Relaxed crystal structures

Ni2ZrGa (Fm-3m), relaxed in LDA:
{"group": "Fm-3m", "cell": {"a": 5.974}, "sites": [["Ni", "8c", 0.25, 0.25, 0.25], ["Zr", "4a", 0, 0, 0], ["Ga", "4b", 0.5, 0.5, 0.5]]}
